Relaxed crystal structures

MnBiAs2 (Fd-3m), relaxed in r2SCAN:
{"group": "Fd-3m", "origin": 2, "cell": {"a": 11.243}, "sites": [["Bi", "16c", 0, 0, 0], ["Mn", "16d", 0.5, 0.5, 0.5], ["As", "32e", 0.2639, 0.2639, 0.2639]]}
